Relaxed structures from a DFT study of an O vacancy near the interface of SiO2 on 4H-SiC(1-100)

They can include metastable forms and reference structures, such as a clean host or a free molecule. Learned potentials proposed many of the starting structures, and made any amorphous part.

A periodic cell (C160H8O137Si224, charge +2), relaxed in HSE06:
529
Lattice="12.3112 10.0772 0 -12.3112 10.0772 0 -0.1149 0.7693 25.09" pbc="T T T"
H -9.266 9.983 0.125
Si -4.702 5.153 0.162
Si 4.527 5.301 0.174
C -7.687 7.12 0.18
C 7.782 7.082 0.212
C 4.627 7.199 0.172
H 3.062 10.034 0.196
Si -4.648 15.265 0.193
Si 4.525 15.293 0.207
Si -1.554 5.174 0.321
Si 1.495 5.303 0.318
C -4.58 7.085 0.293
C 1.518 7.191 0.255
Si 1.492 15.361 0.335
C 1.503 17.252 0.25
C -1.583 7.071 0.394
Si -1.538 15.233 0.372
C -1.553 17.12 0.375
Si -0.003 2.655 1.149
Si 3.035 2.794 1.09
C -3.156 4.56 1.099
Si -9.246 7.737 1.136
Si 6.186 7.781 1.068
C -6.032 9.547 1.082
Si 3.041 12.846 1.147
C 6.089 14.647 1.079
C -6.213 14.694 1.066
Si -3.112 2.702 1.226
C -0.008 4.55 1.157
C 3.055 4.677 1.186
Si -6.181 7.65 1.19
Si -0.008 7.778 1.178
Si 3.079 7.77 1.151
Si 9.234 7.766 1.213
C -9.23 9.615 1.159
C 3.069 9.635 1.218
C -3.069 9.676 1.15
C -0.035 9.655 1.204
C 6.188 9.659 1.177
C 9.212 9.659 1.19
Si 0.025 12.744 1.193
Si 6.116 12.757 1.162
C -3.141 14.642 1.158
C 0.005 14.621 1.203
C 3.038 14.734 1.212
Si -0.016 17.839 1.194
C -0.053 19.719 1.196
Si -3.073 7.763 1.262
Si -3.067 12.816 1.253
Si -6.171 12.928 1.452
Si -7.658 10.235 1.933
C -7.718 12.149 1.934
C 1.558 2.09 2.011
Si -10.783 10.269 2.028
Si 4.616 10.28 2.042
C -4.645 12.148 2.047
C 4.569 12.176 2.023
C -1.549 2.091 2.067
Si -4.6 10.236 2.071
Si -1.541 10.274 2.107
Si 1.532 10.275 2.072
Si 7.688 10.27 2.103
Si 10.744 10.269 2.1
C -1.539 12.166 2.09
C 1.551 12.163 2.065
C 7.657 12.166 2.078
Si -6.195 5.182 2.914
Si -3.125 5.209 2.913
Si -0.022 5.205 2.94
Si 6.13 5.261 2.931
C -6.171 7.078 2.939
C -0.02 7.106 2.933
C 3.07 7.138 2.929
C 6.165 7.135 2.869
Si -3.107 15.31 2.94
C 3.065 17.208 2.925
Si 3.054 5.255 2.952
C -3.107 7.11 2.98
Si -0.012 15.286 2.97
Si 3.054 15.317 2.97
C -3.089 17.196 2.962
C -0.014 17.183 2.951
C -7.676 9.638 3.747
Si -1.555 2.706 3.832
Si 1.525 2.71 3.801
C -4.65 4.587 3.809
C -1.575 4.595 3.806
C 1.521 4.598 3.831
C 4.601 4.597 3.802
Si -7.714 7.742 3.814
Si -4.639 7.728 3.85
Si -1.547 7.731 3.85
Si 1.523 7.746 3.831
Si 7.685 7.75 3.83
Si 4.612 7.761 3.801
C -10.787 9.637 3.805
C -4.621 9.622 3.829
C 1.516 9.632 3.836
C 4.61 9.643 3.818
Si -7.723 12.788 3.82
Si 1.531 12.785 3.841
Si 4.582 12.777 3.817
Si 7.67 12.776 3.841
C -4.65 14.674 3.811
C -1.57 14.673 3.83
C 4.589 14.665 3.825
Si -1.548 17.818 3.849
Si 1.523 17.823 3.83
C -1.557 9.621 3.851
C 7.686 9.631 3.855
C 10.755 9.627 3.853
Si -4.63 12.793 3.869
Si -1.542 12.789 3.853
C 1.521 14.674 3.86
Si -0.011 0.187 4.716
C -0.01 2.085 4.696
Si -9.239 10.255 4.671
Si -6.168 10.256 4.694
Si -3.087 10.254 4.736
Si -0.013 10.262 4.735
Si 3.062 10.26 4.716
Si 6.14 10.266 4.721
Si 9.223 10.263 4.74
C -9.249 12.154 4.674
C -6.18 12.154 4.679
C -3.091 12.154 4.715
C -0.015 12.158 4.722
C 3.057 12.153 4.715
C 6.128 12.157 4.697
C 9.22 12.158 4.717
Si -4.641 5.222 5.597
Si -1.567 5.225 5.595
Si 1.51 5.226 5.614
Si 4.595 5.229 5.595
C -7.713 7.124 5.587
C -4.636 7.117 5.607
C -1.555 7.116 5.612
C 1.518 7.119 5.606
C 4.607 7.122 5.575
C 7.678 7.12 5.595
Si -4.639 15.31 5.606
Si -1.562 15.308 5.611
Si 1.514 15.306 5.632
Si 4.593 15.3 5.6
C -1.556 17.196 5.614
C 1.519 17.2 5.609
Si -3.091 2.705 6.493
Si -0.025 2.708 6.476
C -3.097 4.595 6.48
C -0.036 4.596 6.488
C 3.058 4.594 6.485
Si -6.174 7.743 6.483
Si -3.093 7.742 6.5
Si -0.022 7.741 6.509
Si 3.064 7.741 6.488
Si 6.141 7.747 6.481
C -9.247 9.633 6.453
C -6.169 9.633 6.462
C -3.088 9.632 6.498
C -0.022 9.629 6.5
C 3.055 9.628 6.485
C 6.141 9.632 6.484
C 9.224 9.633 6.503
Si -9.258 12.783 6.465
Si -6.176 12.783 6.466
Si -3.091 12.785 6.503
Si -0.025 12.786 6.497
Si 3.051 12.781 6.485
Si 6.134 12.78 6.466
C -6.183 14.668 6.462
C -3.097 14.672 6.486
C -0.036 14.675 6.505
C 3.058 14.673 6.503
C 6.129 14.669 6.467
Si -3.093 17.824 6.498
Si -0.023 17.822 6.507
Si 3.061 17.819 6.491
C -0.018 19.71 6.487
C 1.509 2.08 7.339
Si -7.712 10.259 7.344
C -7.714 12.154 7.312
C -4.639 12.156 7.346
C 4.598 12.154 7.329
C 7.675 12.158 7.35
C -1.549 2.089 7.386
Si -10.792 10.263 7.362
Si -4.631 10.263 7.367
Si -1.551 10.266 7.4
Si 1.515 10.261 7.383
Si 4.597 10.259 7.362
Si 7.681 10.265 7.374
Si 10.762 10.268 7.393
C -1.554 12.165 7.396
C 1.504 12.155 7.362
C -6.163 7.117 8.243
C 6.149 7.116 8.243
Si -6.185 15.303 8.238
Si 6.127 15.302 8.238
Si -3.096 5.228 8.264
Si -0.047 5.226 8.279
Si 3.056 5.222 8.281
C -3.094 7.122 8.267
C -0.034 7.118 8.286
C 3.065 7.115 8.267
Si -3.096 15.307 8.271
Si -0.046 15.305 8.29
Si 3.057 15.301 8.29
C -3.096 17.199 8.267
C -0.034 17.197 8.286
C 3.064 17.196 8.27
Si 1.493 2.697 9.116
C -4.65 4.596 9.091
C 1.492 4.587 9.139
Si -7.686 7.732 9.141
Si 4.625 7.732 9.144
C -10.802 9.631 9.139
C -7.709 9.616 9.105
C -4.626 9.634 9.133
C 4.601 9.614 9.121
C 7.687 9.634 9.14
Si -7.713 12.782 9.072
Si -4.643 12.786 9.122
Si 1.491 12.774 9.132
Si 4.599 12.782 9.083
Si 7.67 12.786 9.121
C -4.651 14.672 9.092
Si -1.553 2.714 9.179
C -1.579 4.605 9.204
C 4.611 4.593 9.158
Si -4.632 7.748 9.15
Si -1.576 7.748 9.186
Si 1.517 7.742 9.155
Si 7.679 7.75 9.152
C -1.55 9.638 9.173
C 1.505 9.628 9.156
C 10.762 9.638 9.166
Si -1.555 12.791 9.191
C -1.581 14.683 9.213
C 1.492 14.665 9.15
C 4.613 14.671 9.165
Si -1.577 17.827 9.185
Si 1.516 17.821 9.153
C -9.253 12.124 9.894
C -6.199 12.147 9.945
C 3.057 12.122 9.908
Si -9.245 10.227 9.996
Si 3.064 10.226 10.011
Si -6.179 10.265 9.983
Si -3.091 10.275 10.043
Si 6.134 10.265 9.991
Si 9.223 10.276 10.041
C 6.116 12.147 9.952
C -3.113 12.158 10.015
C 9.203 12.158 10.011
C -0.008 2.097 10.091
Si -0.019 10.27 10.088
C -0.012 12.174 10.106
Si -0.018 20.348 10.073
Si -4.662 5.235 10.84
Si -4.663 15.313 10.842
Si 1.481 5.234 10.911
C -7.644 7.114 10.92
C -4.629 7.134 10.928
C 1.518 7.125 10.927
C 4.667 7.113 10.924
C 7.682 7.134 10.929
Si 1.481 15.312 10.919
C 1.518 17.203 10.925
Si 4.648 5.22 10.975
Si -1.594 5.257 11.014
C -1.601 7.151 10.988
Si -1.595 15.335 11.023
Si 4.65 15.297 10.979
C -1.6 17.228 10.987
Si -9.273 12.778 11.594
Si 3.037 12.774 11.606
C 3.034 4.588 11.729
C -6.172 9.679 11.745
Si -6.244 12.753 11.701
Si 6.07 12.753 11.706
C 3.034 14.662 11.734
C -3.191 4.565 11.776
Si 3.111 7.694 11.771
Si -6.136 7.806 11.821
Si -0.031 7.76 11.806
Si 6.177 7.806 11.825
C -9.235 9.568 11.774
C 3.076 9.567 11.79
C -3.09 9.697 11.829
C 6.141 9.679 11.752
C 9.224 9.698 11.827
Si -3.102 12.764 11.791
Si 9.212 12.764 11.785
C -6.106 14.626 11.842
C -3.195 14.643 11.782
C 6.209 14.626 11.846
Si -0.03 17.84 11.802
Si 3.112 17.772 11.763
Si -0.011 2.753 11.909
C -0.047 4.648 11.915
Si -3.139 7.821 11.868
C -0.019 9.624 11.882
Si -0.012 12.829 11.925
C -0.047 14.726 11.928
Si -3.137 17.899 11.868
C -0.019 19.704 11.865
C 1.615 2.054 12.628
Si -7.72 10.281 12.634
Si 4.595 10.279 12.644
C 1.615 12.125 12.648
C -7.798 12.169 12.574
C -4.71 12.2 12.625
C 4.517 12.169 12.582
C 7.607 12.2 12.625
C -1.571 2.088 12.698
Si -10.743 10.228 12.662
Si 1.571 10.218 12.691
Si -4.665 10.334 12.66
Si 7.651 10.334 12.661
C -1.576 12.164 12.708
Si -1.551 10.292 12.789
Si 10.764 10.295 12.781
O -3.617 4.945 13.128
O -3.626 15.02 13.133
O 3.278 6.921 13.221
O 3.286 16.995 13.209
O -0.081 7.096 13.302
O -0.076 17.181 13.301
Si 2.981 5.332 13.437
O -5.93 7.504 13.446
O 6.385 7.505 13.449
Si 2.986 15.409 13.438
O -3.346 7.569 13.496
Si -5.168 14.524 13.511
Si 7.155 14.524 13.511
O -3.342 17.646 13.496
Si 0.073 5.502 13.607
Si 0.078 15.589 13.617
H -1.635 2.479 13.722
H -1.645 12.553 13.732
O 2.116 2.525 13.91
O 2.121 12.605 13.925
O -5.006 12.912 13.861
O 7.318 12.913 13.862
H -7.683 9.827 14.038
H 4.636 9.826 14.049
Si -8.557 12.853 14.108
Si 3.761 12.855 14.116
O 1.555 5.243 14.177
O -10.599 9.73 14.191
O -4.709 9.727 14.172
O 1.729 9.701 14.218
O 7.61 9.728 14.173
O 1.562 15.328 14.182
O 3.99 4.399 14.309
Si -4.662 8.101 14.322
Si 7.655 8.102 14.324
O 3.997 14.479 14.313
O -1.502 9.833 14.362
O 10.815 9.837 14.355
O -5.682 5.117 14.846
O -0.934 5.085 14.797
O -5.706 15.195 14.841
O -0.923 15.183 14.816
O -8.139 12.161 15.478
O 4.183 12.159 15.482
Si 1.748 19.086 15.629
Si 1.748 8.995 15.669
O 2.789 17.837 15.677
O 2.769 7.73 15.771
O -4.67 7.825 15.915
O 7.648 7.827 15.916
Si -1.142 9.422 15.892
O 0.228 18.607 15.936
Si -1.133 19.494 15.882
O 0.217 8.531 15.959
O -1.293 3.091 16.448
Si -0.985 4.677 16.361
O -7.26 6.405 16.449
O -1.284 13.174 16.442
Si -0.975 14.761 16.376
Si -6.225 15.233 16.369
Si 6.089 15.236 16.366
O 5.049 6.399 16.482
O -2.382 8.707 16.613
O -2.36 18.757 16.599
O -10.04 10.104 16.713
O 2.274 10.096 16.748
Si -8.358 7.523 16.787
O -0.805 10.699 16.799
O 11.512 10.693 16.796
Si 3.963 7.517 16.861
Si -8.125 12.911 16.912
Si 4.189 12.91 16.916
O -6.834 13.852 16.949
O 5.472 13.862 16.949
O 2.951 3.857 17.114
O 0.439 4.931 17.125
O -2.2 5.432 17.095
O -7.714 9.01 17.086
O 4.607 9.012 17.114
O 2.944 13.92 17.112
O -2.189 15.505 17.119
O -4.907 5.271 17.249
Si -3.83 8.351 17.233
Si 8.5 8.351 17.23
O 0.446 15.003 17.152
O -4.896 15.343 17.227
Si -0.615 2.033 17.464
Si -0.626 12.115 17.469
O 0.929 2.432 17.718
Si -8.745 10.146 17.691
Si 3.578 10.148 17.721
O 0.916 12.501 17.746
Si 1.519 3.935 17.834
O -8.143 11.636 17.917
O 4.179 11.64 17.925
Si 1.524 13.999 17.853
Si -3.535 5.527 18
O -4.594 9.611 17.979
O 7.776 9.636 17.963
Si -3.538 15.6 18.003
O 3.147 17.181 18.139
O -3.65 7.137 18.327
O 3.234 7.112 18.259
O -3.654 17.211 18.326
O -1.277 2.142 18.928
O -1.315 12.221 18.922
O -3.465 4.373 19.161
O -9.18 9.59 19.155
O 3.164 9.616 19.197
O -3.498 14.432 19.153
O 1.77 4.369 19.371
O 1.797 14.408 19.392
Si -9.05 8.004 19.475
Si -4.375 10.181 19.51
Si 7.998 10.201 19.498
Si 3.275 8.044 19.584
O -2.804 9.764 19.649
O 9.567 9.791 19.645
O -4.493 11.839 19.814
O 7.875 11.864 19.801
O -7.546 7.735 19.998
O 4.731 7.792 20.237
Si -3.813 13.318 20.316
Si 8.555 13.325 20.318
O -0.632 18.241 20.377
Si -1.03 2.168 20.524
O 1.975 7.69 20.464
O -0.763 8.147 20.504
O -5.379 9.264 20.494
O 6.98 9.306 20.455
Si -1.074 12.26 20.518
O 2.062 17.68 20.45
Si -1.735 9.423 20.796
Si -1.652 19.462 20.755
Si 1.186 4.361 20.87
Si 1.184 14.411 20.882
O 0.192 3.096 21.022
Si -6.289 7.959 20.955
O -0.834 10.741 21.048
O 11.525 10.729 21.049
O 0.154 13.172 21.017
O -2.404 2.802 21.089
O 0.37 5.755 21.104
O -5.435 6.58 21.091
Si 0.544 7.368 21.127
Si 6.079 8.074 21.076
O -2.458 12.871 21.086
O 0.382 15.814 21.081
Si 0.6 17.419 21.073
O 6.895 6.674 21.255
O -4.568 14.255 21.454
O 7.826 14.264 21.483
O 2.435 4.173 21.932
O 9.675 8.981 21.966
O -2.797 9.187 22.022
O 2.403 14.198 21.968
Si -4.627 5.657 22.153
Si -4.54 15.726 22.167
O -6.956 8.002 22.439
O -3.104 16.505 22.373
O -3.341 6.656 22.513
O 0.586 7.91 22.645
O 5.537 8.365 22.568
O 0.651 17.968 22.582
Si -3.154 8.123 23.125
O 2.965 8.93 23.114
Si -2.939 17.971 23.08
O -9.358 8.987 23.168
Si 2.758 4.528 23.471
Si 2.726 14.557 23.51
Si -7.832 8.714 23.57
Si 4.497 8.938 23.628
O -7.02 10.164 23.591
O -5.139 5.483 23.7
Si 1.446 8.796 23.664
O -11.534 10.299 23.696
O 0.854 10.327 23.713
O -4.479 11.149 23.748
O -5.008 15.532 23.738
Si 1.407 18.865 23.659
O 4.118 5.423 23.761
O 4.962 10.506 23.771
O 4.08 15.463 23.783
O 1.484 5.434 23.914
O 8.012 8.251 23.936
O 10.502 10.948 23.908
O -1.696 11.037 23.89
O 7.652 10.982 23.879
O 1.456 15.485 23.935
H -1.605 5.585 23.982
O -1.928 8.287 24.139
O -4.643 8.63 24.067
H -1.617 15.57 24.056
O -1.658 18.183 24.059
Si -5.635 10.239 24.372
O 2.903 3.271 24.54
Si -0.32 1.038 24.568
Si -0.22 11.158 24.589
Si 6.18 11.2 24.573
Si 9.078 11.287 24.612
Si -3.09 11.388 24.602
O 2.857 13.321 24.594
O -0.077 2.655 24.765
O -0.014 12.77 24.801
O 5.972 12.807 24.77
O 9.09 12.91 24.818
O -3.156 12.988 24.831
